Relaxed surfaces of CaSrHgGe (P4/nmm)

Miller indices refer to the conventional cell with roughly a = 5.4 Å, c = 7.6 Å. A slab's termination, or an adsorbate's site, needn't be the most stable one. Unless it was free, the lattice is the bulk crystal's, which may come from another functional.

A (100) slab (6 Ca, 6 Ge, 6 Hg and 6 Sr atoms), relaxed in r2SCAN:
24
Lattice="5.373 0 0 0 7.5612 0 0 0 28.8325" pbc="T T F"
Sr 4.03 3.712 7.554
Hg 1.343 5.978 7.7
Ca 4.03 0.095 7.771
Ge 1.343 1.662 7.848
Hg 4.03 1.811 10.314
Ge 4.03 5.787 10.262
Sr 1.343 3.815 10.353
Ca 1.343 0.026 10.475
Ca 4.03 0.003 12.997
Sr 4.03 3.79 13.035
Ge 1.343 1.729 13.151
Hg 1.343 5.856 13.174
Hg 4.03 1.705 15.658
Ge 4.03 5.833 15.681
Sr 1.343 3.771 15.797
Ca 1.343 7.558 15.835
Ca 4.03 7.535 18.357
Sr 4.03 3.747 18.479
Hg 1.343 5.75 18.519
Ge 1.343 1.774 18.57
Ge 4.03 5.899 20.985
Hg 4.03 1.583 21.133
Ca 1.343 7.466 21.062
Sr 1.343 3.85 21.278

A (101) slab (6 Ca, 6 Ge, 6 Hg and 6 Sr atoms), relaxed in r2SCAN:
24
Lattice="5.373 0 0 0 9.2758 0 0 0 28.3168" pbc="T T F"
Hg 4.03 2.408 7.675
Sr 4.03 8.491 8.633
Ca 1.343 3.807 8.745
Ge 4.03 5.266 9.623
Ge 1.343 0.8 9.842
Ca 4.03 2.293 10.884
Sr 1.343 6.886 10.882
Hg 1.343 3.651 11.89
Hg 4.03 8.613 12.007
Ca 1.343 0.694 13.091
Sr 4.03 5.374 13.063
Ge 4.03 2.146 14.048
Ge 1.343 7.008 14.269
Ca 4.03 8.459 15.226
Sr 1.343 3.78 15.254
Hg 1.343 0.54 16.31
Hg 4.03 5.503 16.427
Sr 4.03 2.268 17.435
Ca 1.343 6.86 17.433
Ge 4.03 8.354 18.475
Ge 1.343 3.887 18.694
Ca 4.03 5.347 19.571
Sr 1.343 0.663 19.684
Hg 1.343 6.745 20.642

A (112) slab (8 Ca, 8 Ge, 8 Hg and 8 Sr atoms), relaxed in r2SCAN:
32
Lattice="7.5986 0 0 0 10.7196 0 0 0 23.712" pbc="T T F"
Sr 1.959 2.668 7.763
Sr 5.639 2.668 7.763
Ca 1.999 7.972 7.818
Ca 5.6 7.972 7.818
Hg 0 10.602 7.797
Hg 0 5.405 7.921
Ge 3.799 10.559 7.906
Ge 3.799 5.406 8.163
Ge 0 7.924 10.226
Ge 0 2.761 10.44
Hg 3.799 7.886 10.356
Hg 3.799 2.82 10.481
Ca 1.871 5.348 10.591
Ca 5.727 5.348 10.591
Sr 1.909 10.68 10.565
Sr 5.689 10.68 10.565
Ca 1.928 2.626 13.121
Ca 5.67 2.626 13.121
Sr 1.89 8.013 13.147
Sr 5.709 8.013 13.147
Hg 0 5.154 13.231
Ge 3.799 5.212 13.272
Hg 0 0.088 13.356
Ge 3.799 0.05 13.486
Ge 0 2.568 15.549
Hg 3.799 2.569 15.791
Ge 0 8.134 15.806
Ca 1.8 0.001 15.894
Ca 5.798 0.001 15.894
Sr 1.84 5.306 15.949
Sr 5.759 5.306 15.949
Hg 3.799 8.091 15.915

A (201) slab (10 Ca, 10 Ge, 10 Hg and 10 Sr atoms), relaxed in r2SCAN:
40
Lattice="5.373 0 0 0 16.0486 0 0 0 29.1944" pbc="T T F"
Hg 4.03 3.953 7.713
Ca 1.343 5.488 8.308
Ge 4.03 7.142 8.888
Sr 1.343 9.109 9.247
Sr 4.03 1.235 9.546
Ge 1.343 3.064 10.245
Hg 4.03 11.278 10.189
Ca 4.03 4.759 10.868
Ca 1.343 13.014 10.89
Hg 1.343 6.453 11.25
Ge 4.03 14.551 11.458
Sr 4.03 8.391 11.952
Sr 1.343 0.43 12.171
Ge 1.343 10.389 12.564
Hg 4.03 2.297 12.799
Ca 1.343 3.977 13.335
Ca 4.03 12.029 13.345
Ge 4.03 5.605 13.901
Hg 1.343 13.665 13.993
Sr 1.343 7.517 14.458
Sr 4.03 15.586 14.736
Hg 4.03 9.438 15.201
Ge 1.343 1.45 15.293
Ca 1.343 11.074 15.849
Ca 4.03 3.077 15.859
Hg 1.343 4.758 16.396
Ge 4.03 12.714 16.631
Sr 4.03 6.624 17.024
Sr 1.343 14.712 17.243
Ge 1.343 8.552 17.737
Hg 4.03 0.601 17.945
Ca 1.343 2.295 18.326
Ca 4.03 10.089 18.304
Ge 4.03 3.991 18.949
Hg 1.343 11.825 19.005
Sr 1.343 5.82 19.648
Sr 4.03 13.994 19.948
Ge 1.343 15.961 20.306
Ca 4.03 1.567 20.886
Hg 1.343 3.101 21.481
